Relaxed structures from a DFT study of the fcc Cu(111) / L10 TiAl(101) junction

They can include metastable forms and reference structures, such as a clean host or a free molecule. Learned potentials proposed many of the starting structures, and made any amorphous part.

The stack (35 Al, 88 Cu and 35 Ti atoms), relaxed in r2SCAN under constraints:
158
Lattice="7.5356 0 0 -0.0919 13.0646 0 0 0 33" pbc="T T F"
Cu 0.032 1.458 6.5
Cu 2.544 1.458 6.5
Cu 5.055 1.458 6.5
Cu 1.272 3.635 6.5
Cu 3.784 3.635 6.5
Cu 6.296 3.635 6.5
Cu 0.001 5.813 6.5
Cu 2.513 5.813 6.5
Cu 5.025 5.813 6.5
Cu 1.242 7.99 6.5
Cu 3.754 7.99 6.5
Cu 6.265 7.99 6.5
Cu -0.03 10.167 6.5
Cu 2.482 10.167 6.5
Cu 4.994 10.167 6.5
Cu 1.211 12.345 6.5
Cu 3.723 12.345 6.5
Cu 6.235 12.345 6.5
Cu 1.284 0.731 8.573
Cu 3.796 0.731 8.573
Cu 6.308 0.731 8.573
Cu 0.013 2.908 8.573
Cu 2.525 2.908 8.573
Cu 5.037 2.908 8.573
Cu 1.254 5.086 8.573
Cu 3.766 5.086 8.573
Cu 6.277 5.086 8.573
Cu -0.018 7.263 8.573
Cu 2.494 7.263 8.573
Cu 5.006 7.263 8.573
Cu 1.223 9.44 8.573
Cu 3.735 9.44 8.573
Cu 6.247 9.44 8.573
Cu -0.048 11.618 8.573
Cu 2.464 11.618 8.573
Cu 4.976 11.618 8.573
Cu 0.014 0.007 10.642
Cu 2.536 0.012 10.631
Cu 1.268 2.179 10.643
Cu 3.77 2.193 10.637
Cu 6.283 2.182 10.634
Cu -0.006 4.352 10.64
Cu 2.504 4.362 10.649
Cu 5.015 4.362 10.638
Cu 3.752 6.54 10.629
Cu 6.269 6.532 10.636
Cu 2.474 8.714 10.634
Cu 4.994 8.709 10.635
Cu 1.189 10.901 10.631
Cu 3.707 10.882 10.626
Cu 6.215 10.886 10.637
Cu 4.947 13.062 10.621
Cu 1.243 6.54 10.652
Cu -0.033 8.718 10.651
Cu 5.018 1.417 12.674
Cu 2.54 1.47 12.729
Cu 7.51 1.465 12.713
Cu 1.249 3.621 12.728
Cu 3.761 3.645 12.734
Cu 6.244 3.627 12.707
Cu 0.005 5.793 12.701
Cu 2.523 5.832 12.726
Cu 5.017 5.827 12.701
Cu 1.238 8.005 12.733
Cu 3.714 7.984 12.685
Cu 6.259 7.978 12.717
Cu 4.935 10.134 12.714
Cu 2.406 10.183 12.683
Cu 7.442 10.204 12.727
Cu 3.686 12.306 12.692
Cu 1.188 12.386 12.693
Cu 6.177 12.351 12.69
Cu 0.076 7.174 14.746
Cu 3.501 9.378 14.73
Cu -0.068 11.867 14.743
Cu 3.831 0.567 14.78
Cu 1.252 0.909 14.763
Cu 4.988 2.711 14.753
Cu 7.432 2.974 14.785
Cu 1.391 5.1 14.771
Cu 3.85 5.119 14.807
Cu 6.278 5.118 14.795
Cu 4.879 7.349 14.755
Cu 1.048 9.444 14.801
Cu 6.176 9.406 14.807
Cu 5.025 11.524 14.761
Cu 2.388 11.603 14.837
Cu 2.549 2.933 14.858
Al 6.297 0.731 16.385
Ti 2.422 7.3 16.428
Al 0.922 2.591 16.914
Al 2.955 4.47 16.945
Al 5.115 6.278 16.892
Al 7.281 8.254 16.867
Al 1.982 10.112 16.914
Al 4.005 11.983 16.902
Ti 3.598 1.706 17.01
Ti 5.75 3.555 16.978
Ti 0.276 5.455 16.975
Ti 4.604 9.123 16.969
Ti 6.738 10.985 16.953
Ti 1.341 12.855 16.988
Al 1.958 5.733 19.145
Al 4.048 7.537 19.134
Ti 1.409 8.497 19.091
Ti 5.676 12.286 19.135
Al 3.06 0.115 19.219
Ti 0.335 1.051 19.157
Al 5.209 1.976 19.209
Ti 2.494 2.92 19.224
Al 7.362 3.854 19.213
Ti 4.669 4.724 19.232
Ti 6.734 6.663 19.175
Al 6.24 9.444 19.203
Ti 3.548 10.399 19.206
Al 0.836 11.292 19.206
Ti 4.721 0.366 21.487
Al 2.01 1.3 21.499
Ti 6.85 2.251 21.479
Al 4.157 3.164 21.508
Ti 1.468 4.105 21.507
Al 6.304 5.047 21.501
Ti 3.597 5.973 21.459
Al 0.905 6.909 21.465
Ti 5.733 7.842 21.49
Al 3.038 8.764 21.468
Ti 0.36 9.686 21.483
Al 5.197 10.645 21.488
Ti 2.486 11.567 21.506
Al 7.323 12.498 21.48
Al 6.368 0.637 23.789
Ti 3.671 1.57 23.789
Al 0.973 2.503 23.789
Ti 5.81 3.437 23.789
Al 3.113 4.37 23.789
Ti 0.415 5.303 23.789
Al 5.252 6.236 23.789
Ti 2.555 7.169 23.789
Al 7.392 8.103 23.789
Ti 4.695 9.036 23.789
Al 1.997 9.969 23.789
Ti 6.834 10.902 23.789
Al 4.137 11.835 23.789
Ti 1.439 12.769 23.789
Ti 0.476 0.913 26.095
Al 5.314 1.846 26.095
Ti 2.616 2.779 26.095
Al 7.454 3.713 26.095
Ti 4.756 4.646 26.095
Al 2.058 5.579 26.095
Ti 6.896 6.512 26.095
Al 4.198 7.445 26.095
Ti 1.5 8.378 26.095
Al 6.338 9.312 26.095
Ti 3.64 10.245 26.095
Al 0.942 11.178 26.095
Ti 5.78 12.111 26.095
Al 3.082 13.044 26.095

The stack (35 Al, 90 Cu and 35 Ti atoms, net moment 14.9 μB), relaxed in r2SCAN under constraints:
160
Lattice="7.5356 0 0 -0.0919 13.0646 0 0 0 33" pbc="T T F"
Cu 0.032 1.458 6.5
Cu 2.544 1.458 6.5
Cu 5.055 1.458 6.5
Cu 1.272 3.635 6.5
Cu 3.784 3.635 6.5
Cu 6.296 3.635 6.5
Cu 0.001 5.813 6.5
Cu 2.513 5.813 6.5
Cu 5.025 5.813 6.5
Cu 1.242 7.99 6.5
Cu 3.754 7.99 6.5
Cu 6.265 7.99 6.5
Cu -0.03 10.167 6.5
Cu 2.482 10.167 6.5
Cu 4.994 10.167 6.5
Cu 1.211 12.345 6.5
Cu 3.723 12.345 6.5
Cu 6.235 12.345 6.5
Cu 1.284 0.731 8.573
Cu 3.796 0.731 8.573
Cu 6.308 0.731 8.573
Cu 0.013 2.908 8.573
Cu 2.525 2.908 8.573
Cu 5.037 2.908 8.573
Cu 1.254 5.086 8.573
Cu 3.766 5.086 8.573
Cu 6.277 5.086 8.573
Cu -0.018 7.263 8.573
Cu 2.494 7.263 8.573
Cu 5.006 7.263 8.573
Cu 1.223 9.44 8.573
Cu 3.735 9.44 8.573
Cu 6.247 9.44 8.573
Cu -0.048 11.618 8.573
Cu 2.464 11.618 8.573
Cu 4.976 11.618 8.573
Cu 0.013 0.012 10.631
Cu 2.53 0.015 10.623
Cu 5.058 0.01 10.626
Cu 1.253 2.192 10.644
Cu 3.774 2.18 10.645
Cu 6.283 2.181 10.645
Cu -0.008 4.362 10.644
Cu 5.012 4.354 10.631
Cu 1.237 6.535 10.643
Cu 3.745 6.544 10.644
Cu 6.252 6.54 10.633
Cu 2.468 8.705 10.628
Cu 1.196 10.888 10.633
Cu 3.721 10.893 10.617
Cu 2.511 4.366 10.65
Cu -0.042 8.706 10.655
Cu 4.98 8.718 10.652
Cu 6.228 10.889 10.652
Cu 3.71 12.361 12.636
Cu 5.019 1.437 12.731
Cu 2.479 1.479 12.711
Cu 7.522 1.467 12.739
Cu 3.757 3.605 12.735
Cu 6.261 3.618 12.697
Cu 1.262 3.669 12.723
Cu -0.032 5.837 12.692
Cu 2.505 5.832 12.737
Cu 4.981 5.789 12.686
Cu 1.209 7.98 12.744
Cu 3.705 8.004 12.739
Cu 6.202 7.99 12.73
Cu -0.054 10.149 12.732
Cu 2.466 10.142 12.652
Cu 4.965 10.181 12.732
Cu 6.215 12.342 12.737
Cu 1.157 12.366 12.656
Cu 2.455 11.62 14.564
Cu 6.261 5.074 14.704
Cu 1.181 0.679 14.844
Cu 3.65 0.741 14.762
Cu 5.075 2.83 14.826
Cu 0.059 2.988 14.784
Cu 3.743 4.965 14.834
Cu 1.225 5.231 14.793
Cu 4.89 7.166 14.776
Cu 7.393 7.355 14.827
Cu 1.304 9.448 14.816
Cu -0.025 11.548 14.81
Cu 4.915 11.72 14.807
Cu 6.274 0.729 14.872
Cu 2.474 2.9 14.912
Cu 2.464 7.291 14.914
Cu 3.778 9.482 14.867
Cu 6.207 9.477 14.853
Al 1.947 1.439 17.023
Al 4.015 3.288 17.004
Al 0.807 6.966 17.02
Al 2.855 8.835 17.038
Al 5.037 10.667 16.987
Ti 2.336 11.665 17.011
Al 7.195 12.641 16.975
Ti 4.618 0.448 17.065
Ti 6.71 2.328 17.068
Ti 1.333 4.181 17.084
Al 6.158 5.148 17.079
Ti 3.467 6.082 17.109
Ti 5.63 7.943 17.063
Ti 0.179 9.807 17.07
Al 6.244 0.728 19.326
Ti 3.549 1.667 19.318
Al 0.848 2.591 19.329
Ti 5.68 3.535 19.319
Al 2.989 4.461 19.341
Ti 0.291 5.401 19.326
Al 5.132 6.338 19.344
Ti 2.424 7.267 19.345
Al 7.269 8.197 19.334
Ti 4.559 9.124 19.314
Al 1.861 10.068 19.317
Ti 6.686 11.011 19.295
Al 3.996 11.916 19.31
Ti 1.311 12.872 19.287
Al 3.061 0.049 21.625
Ti 0.369 0.981 21.624
Al 5.206 1.918 21.637
Ti 2.509 2.85 21.633
Al 7.345 3.782 21.638
Ti 4.649 4.718 21.634
Al 1.95 5.649 21.644
Ti 6.791 6.587 21.635
Al 4.093 7.52 21.643
Ti 1.394 8.452 21.636
Al 6.229 9.387 21.631
Ti 3.529 10.314 21.623
Al 0.83 11.253 21.625
Ti 5.664 12.184 21.623
Ti 4.715 0.32 23.94
Al 2.017 1.253 23.94
Ti 6.855 2.187 23.94
Al 4.157 3.12 23.94
Ti 1.459 4.053 23.94
Al 6.297 4.986 23.94
Ti 3.599 5.919 23.94
Al 0.901 6.853 23.94
Ti 5.739 7.786 23.94
Al 3.041 8.719 23.94
Ti 0.343 9.652 23.94
Al 5.181 10.585 23.94
Ti 2.483 11.519 23.94
Al 7.321 12.452 23.94
Al 6.358 0.596 26.245
Ti 3.66 1.529 26.245
Al 0.963 2.463 26.245
Ti 5.8 3.396 26.245
Al 3.103 4.329 26.245
Ti 0.405 5.262 26.245
Al 5.242 6.195 26.245
Ti 2.545 7.128 26.245
Al 7.382 8.062 26.245
Ti 4.684 8.995 26.245
Al 1.987 9.928 26.245
Ti 6.824 10.861 26.245
Al 4.127 11.794 26.245
Ti 1.429 12.728 26.245

The stack (35 Al, 90 Cu and 35 Ti atoms, net moment 14.9 μB), relaxed in r2SCAN under constraints:
160
Lattice="7.5356 0 0 -0.0919 13.0646 0 0 0 33" pbc="T T F"
Cu 0.032 1.458 6.5
Cu 2.544 1.458 6.5
Cu 5.055 1.458 6.5
Cu 1.272 3.635 6.5
Cu 3.784 3.635 6.5
Cu 6.296 3.635 6.5
Cu 0.001 5.813 6.5
Cu 2.513 5.813 6.5
Cu 5.025 5.813 6.5
Cu 1.242 7.99 6.5
Cu 3.754 7.99 6.5
Cu 6.265 7.99 6.5
Cu -0.03 10.167 6.5
Cu 2.482 10.167 6.5
Cu 4.994 10.167 6.5
Cu 1.211 12.345 6.5
Cu 3.723 12.345 6.5
Cu 6.235 12.345 6.5
Cu 1.284 0.731 8.573
Cu 3.796 0.731 8.573
Cu 6.308 0.731 8.573
Cu 0.013 2.908 8.573
Cu 2.525 2.908 8.573
Cu 5.037 2.908 8.573
Cu 1.254 5.086 8.573
Cu 3.766 5.086 8.573
Cu 6.277 5.086 8.573
Cu -0.018 7.263 8.573
Cu 2.494 7.263 8.573
Cu 5.006 7.263 8.573
Cu 1.223 9.44 8.573
Cu 3.735 9.44 8.573
Cu 6.247 9.44 8.573
Cu -0.048 11.618 8.573
Cu 2.464 11.618 8.573
Cu 4.976 11.618 8.573
Cu 3.773 2.178 10.645
Cu 6.288 2.178 10.619
Cu 0.003 4.362 10.623
Cu 2.506 4.361 10.639
Cu 5.014 4.369 10.626
Cu 1.232 6.533 10.64
Cu 3.732 6.548 10.631
Cu 6.255 6.542 10.641
Cu -0.04 8.711 10.641
Cu 2.468 8.716 10.64
Cu 4.99 8.722 10.641
Cu 1.194 10.898 10.631
Cu 3.717 10.894 10.637
Cu 6.235 10.901 10.642
Cu 4.953 13.059 10.636
Cu 0.016 0.01 10.652
Cu 2.529 0.003 10.655
Cu 1.266 2.18 10.654
Cu 6.279 3.632 12.636
Cu 5.033 1.416 12.684
Cu -0.004 1.472 12.73
Cu 2.519 1.459 12.745
Cu 1.266 3.646 12.723
Cu 3.763 3.646 12.697
Cu -0.041 5.801 12.708
Cu 2.48 5.815 12.734
Cu 4.955 5.85 12.685
Cu 1.205 7.955 12.707
Cu 3.733 8.019 12.707
Cu 6.232 7.985 12.742
Cu -0.058 10.144 12.718
Cu 2.438 10.188 12.67
Cu 5 10.197 12.699
Cu 3.679 12.346 12.736
Cu 1.144 12.353 12.726
Cu 6.2 12.35 12.756
Cu 5.087 2.835 14.649
Cu 6.119 5.071 14.674
Cu 1.26 9.346 14.73
Cu 3.741 9.589 14.695
Cu 1.252 0.785 14.837
Cu 2.551 2.914 14.839
Cu 0.007 3.028 14.77
Cu 3.701 5.034 14.85
Cu 1.192 5.165 14.842
Cu 7.471 7.214 14.839
Cu 2.563 7.294 14.803
Cu 7.397 11.503 14.837
Cu 2.314 11.654 14.789
Cu 3.792 0.745 14.875
Cu 6.372 0.725 14.882
Cu 4.959 7.281 14.896
Cu 6.217 9.393 14.872
Cu 4.907 11.692 14.873
Al 5.218 0.444 17.039
Al 7.353 2.255 17.025
Ti 4.653 3.296 17.037
Al 1.999 4.188 16.965
Ti 6.875 5.121 17.033
Al 4.149 6.102 17.017
Al 6.286 7.933 16.998
Ti 3.57 8.84 17.045
Al 0.86 9.86 17.021
Al 3.092 11.676 17.047
Ti 2.543 1.411 17.087
Ti 1.417 7 17.064
Ti 5.731 10.721 17.115
Ti 0.344 12.611 17.086
Ti 6.908 0.723 19.333
Al 4.212 1.674 19.329
Ti 1.494 2.607 19.306
Al 6.338 3.527 19.309
Ti 3.641 4.475 19.298
Al 0.951 5.393 19.319
Ti 5.793 6.329 19.301
Al 3.09 7.263 19.32
Ti 0.387 8.212 19.304
Al 5.228 9.117 19.33
Ti 2.54 10.073 19.302
Al 7.384 11.003 19.344
Al 1.991 12.866 19.342
Ti 4.683 11.933 19.351
Ti 3.738 0.055 21.64
Al 1.038 0.989 21.638
Ti 5.873 1.919 21.627
Al 3.172 2.856 21.63
Ti 0.471 3.788 21.623
Al 5.311 4.718 21.624
Ti 2.615 5.65 21.623
Al 7.453 6.587 21.628
Ti 4.755 7.513 21.626
Al 2.057 8.452 21.63
Ti 6.893 9.385 21.629
Al 4.194 10.312 21.638
Ti 1.505 11.253 21.63
Al 6.343 12.185 21.648
Al 5.382 0.321 23.938
Ti 2.684 1.254 23.938
Al -0.014 2.188 23.938
Ti 4.824 3.121 23.938
Al 2.126 4.054 23.938
Ti 6.964 4.987 23.938
Al 4.266 5.92 23.938
Ti 1.568 6.854 23.938
Al 6.406 7.787 23.938
Ti 3.708 8.72 23.938
Al 1.01 9.653 23.938
Ti 5.848 10.586 23.938
Al 3.15 11.52 23.938
Ti 0.452 12.453 23.938
Ti 7.025 0.597 26.244
Al 4.327 1.53 26.244
Ti 1.629 2.464 26.244
Al 6.467 3.397 26.244
Ti 3.769 4.33 26.244
Al 1.071 5.263 26.244
Ti 5.909 6.196 26.244
Al 3.211 7.13 26.244
Ti 0.513 8.063 26.244
Al 5.351 8.996 26.244
Ti 2.653 9.929 26.244
Al -0.045 10.862 26.244
Ti 4.793 11.795 26.244
Al 2.095 12.729 26.244

One of the parted halves (90 Cu atoms), relaxed in r2SCAN with the first 36 atoms held:
90
Lattice="7.5356 0 0 -0.0919 13.0646 0 0 0 33" pbc="T T F"
Cu 0.032 1.458 6.5
Cu 2.544 1.458 6.5
Cu 5.055 1.458 6.5
Cu 1.272 3.635 6.5
Cu 3.784 3.635 6.5
Cu 6.296 3.635 6.5
Cu 0.001 5.813 6.5
Cu 2.513 5.813 6.5
Cu 5.025 5.813 6.5
Cu 1.242 7.99 6.5
Cu 3.754 7.99 6.5
Cu 6.265 7.99 6.5
Cu -0.03 10.167 6.5
Cu 2.482 10.167 6.5
Cu 4.994 10.167 6.5
Cu 1.211 12.345 6.5
Cu 3.723 12.345 6.5
Cu 6.235 12.345 6.5
Cu 1.284 0.731 8.573
Cu 3.796 0.731 8.573
Cu 6.308 0.731 8.573
Cu 0.013 2.908 8.573
Cu 2.525 2.908 8.573
Cu 5.037 2.908 8.573
Cu 1.254 5.086 8.573
Cu 3.766 5.086 8.573
Cu 6.277 5.086 8.573
Cu -0.018 7.263 8.573
Cu 2.494 7.263 8.573
Cu 5.006 7.263 8.573
Cu 1.223 9.44 8.573
Cu 3.735 9.44 8.573
Cu 6.247 9.44 8.573
Cu -0.048 11.618 8.573
Cu 2.464 11.618 8.573
Cu 4.976 11.618 8.573
Cu 0.018 0.008 10.641
Cu 2.531 0.008 10.641
Cu 5.042 0.008 10.641
Cu 1.259 2.185 10.642
Cu 3.771 2.185 10.641
Cu 6.283 2.185 10.641
Cu -0.013 4.362 10.64
Cu 2.499 4.362 10.641
Cu 5.011 4.363 10.641
Cu 1.228 6.54 10.64
Cu 3.74 6.54 10.641
Cu 6.251 6.54 10.641
Cu -0.043 8.717 10.64
Cu 2.469 8.717 10.641
Cu 4.98 8.717 10.641
Cu 1.198 10.894 10.641
Cu 3.709 10.895 10.641
Cu 6.221 10.895 10.641
Cu -0.008 1.462 12.71
Cu 2.504 1.462 12.71
Cu 5.016 1.462 12.709
Cu 1.232 3.639 12.709
Cu 3.744 3.64 12.71
Cu 6.256 3.639 12.709
Cu -0.039 5.817 12.709
Cu 2.473 5.817 12.709
Cu 4.985 5.816 12.71
Cu 1.202 7.994 12.709
Cu 3.714 7.994 12.71
Cu 6.227 7.994 12.709
Cu -0.069 10.172 12.709
Cu 2.444 10.171 12.709
Cu 4.955 10.172 12.709
Cu 1.173 12.349 12.708
Cu 3.684 12.349 12.709
Cu 6.196 12.349 12.709
Cu 1.249 0.731 14.765
Cu 3.761 0.732 14.765
Cu 6.272 0.732 14.766
Cu 2.488 2.91 14.765
Cu 5 2.91 14.765
Cu 7.511 2.91 14.766
Cu 1.217 5.086 14.765
Cu 3.728 5.087 14.765
Cu 6.241 5.087 14.766
Cu 2.46 7.265 14.765
Cu 4.972 7.264 14.765
Cu 7.484 7.263 14.765
Cu 1.19 9.442 14.763
Cu 3.701 9.442 14.766
Cu 6.211 9.441 14.764
Cu -0.082 11.619 14.764
Cu 2.429 11.619 14.764
Cu 4.942 11.619 14.765

One of the parted halves (35 Al and 35 Ti atoms), relaxed in r2SCAN with the first 28 atoms held:
70
Lattice="7.5356 0 0 -0.0919 13.0646 0 0 0 33" pbc="T T F"
Ti 4.715 0.32 23.94
Al 2.017 1.253 23.94
Ti 6.855 2.187 23.94
Al 4.157 3.12 23.94
Ti 1.459 4.053 23.94
Al 6.297 4.986 23.94
Ti 3.599 5.919 23.94
Al 0.901 6.853 23.94
Ti 5.739 7.786 23.94
Al 3.041 8.719 23.94
Ti 0.343 9.652 23.94
Al 5.181 10.585 23.94
Ti 2.483 11.519 23.94
Al 7.321 12.452 23.94
Al 6.358 0.596 26.245
Ti 3.66 1.529 26.245
Al 0.963 2.463 26.245
Ti 5.8 3.396 26.245
Al 3.103 4.329 26.245
Ti 0.405 5.262 26.245
Al 5.242 6.195 26.245
Ti 2.545 7.128 26.245
Al 7.382 8.062 26.245
Ti 4.684 8.995 26.245
Al 1.987 9.928 26.245
Ti 6.824 10.861 26.245
Al 4.127 11.794 26.245
Ti 1.429 12.728 26.245
Al 1.87 1.427 16.973
Al 4.008 3.295 16.975
Al 6.148 5.163 16.975
Al 0.754 7.028 16.974
Al 2.891 8.894 16.976
Al 5.031 10.761 16.972
Al 7.172 12.629 16.977
Ti 4.577 0.48 17.092
Ti 6.719 2.35 17.094
Ti 1.322 4.214 17.092
Ti 3.464 6.081 17.095
Ti 5.604 7.949 17.092
Ti 0.205 9.814 17.093
Ti 2.348 11.68 17.093
Al 6.244 0.73 19.319
Ti 3.545 1.666 19.336
Al 0.849 2.596 19.319
Ti 5.684 3.533 19.336
Al 2.988 4.462 19.319
Ti 0.289 5.398 19.337
Al 5.13 6.33 19.319
Ti 2.43 7.264 19.338
Al 7.269 8.195 19.319
Ti 4.568 9.132 19.336
Al 1.872 10.062 19.319
Ti 6.709 10.998 19.337
Al 4.013 11.928 19.319
Ti 1.313 12.864 19.337
Al 3.061 0.059 21.636
Ti 0.363 0.992 21.632
Al 5.201 1.926 21.636
Ti 2.502 2.859 21.631
Al 7.34 3.791 21.636
Ti 4.641 4.726 21.631
Al 1.945 5.658 21.636
Ti 6.783 6.591 21.632
Al 4.086 7.525 21.636
Ti 1.387 8.458 21.631
Al 6.225 9.391 21.636
Ti 3.526 10.326 21.631
Al 0.829 11.257 21.636
Ti 5.666 12.192 21.631

One of the parted halves (35 Al and 35 Ti atoms, net moment 19.7 μB), relaxed in r2SCAN with the first 28 atoms held:
70
Lattice="7.5356 0 0 -0.0919 13.0646 0 0 0 33" pbc="T T F"
Ti 4.715 0.32 23.94
Al 2.017 1.253 23.94
Ti 6.855 2.187 23.94
Al 4.157 3.12 23.94
Ti 1.459 4.053 23.94
Al 6.297 4.986 23.94
Ti 3.599 5.919 23.94
Al 0.901 6.853 23.94
Ti 5.739 7.786 23.94
Al 3.041 8.719 23.94
Ti 0.343 9.652 23.94
Al 5.181 10.585 23.94
Ti 2.483 11.519 23.94
Al 7.321 12.452 23.94
Al 6.358 0.596 26.245
Ti 3.66 1.529 26.245
Al 0.963 2.463 26.245
Ti 5.8 3.396 26.245
Al 3.103 4.329 26.245
Ti 0.405 5.262 26.245
Al 5.242 6.195 26.245
Ti 2.545 7.128 26.245
Al 7.382 8.062 26.245
Ti 4.684 8.995 26.245
Al 1.987 9.928 26.245
Ti 6.824 10.861 26.245
Al 4.127 11.794 26.245
Ti 1.429 12.728 26.245
Al 1.817 1.483 16.951
Al 3.956 3.35 16.951
Al 6.097 5.217 16.95
Al 0.701 7.083 16.951
Al 2.84 8.949 16.952
Al 4.981 10.815 16.95
Al 7.121 12.682 16.95
Ti 4.529 0.535 17.109
Ti 6.669 2.402 17.108
Ti 1.272 4.268 17.109
Ti 3.413 6.134 17.109
Ti 5.552 8.001 17.109
Ti 0.156 9.867 17.108
Ti 2.297 11.733 17.109
Al 6.236 0.739 19.314
Ti 3.543 1.666 19.334
Al 0.839 2.605 19.314
Ti 5.682 3.533 19.332
Al 2.979 4.471 19.314
Ti 0.286 5.399 19.333
Al 5.119 6.338 19.315
Ti 2.427 7.265 19.334
Al 7.259 8.204 19.315
Ti 4.566 9.132 19.333
Al 1.863 10.071 19.315
Ti 6.706 10.998 19.333
Al 4.003 11.937 19.315
Ti 1.311 12.864 19.334
Al 3.059 0.06 21.637
Ti 0.36 0.994 21.63
Al 5.199 1.927 21.636
Ti 2.5 2.861 21.629
Al 7.339 3.792 21.636
Ti 4.639 4.728 21.629
Al 1.943 5.659 21.637
Ti 6.78 6.593 21.63
Al 4.083 7.525 21.637
Ti 1.384 8.46 21.629
Al 6.223 9.392 21.637
Ti 3.523 10.327 21.629
Al 0.827 11.258 21.637
Ti 5.663 12.194 21.629
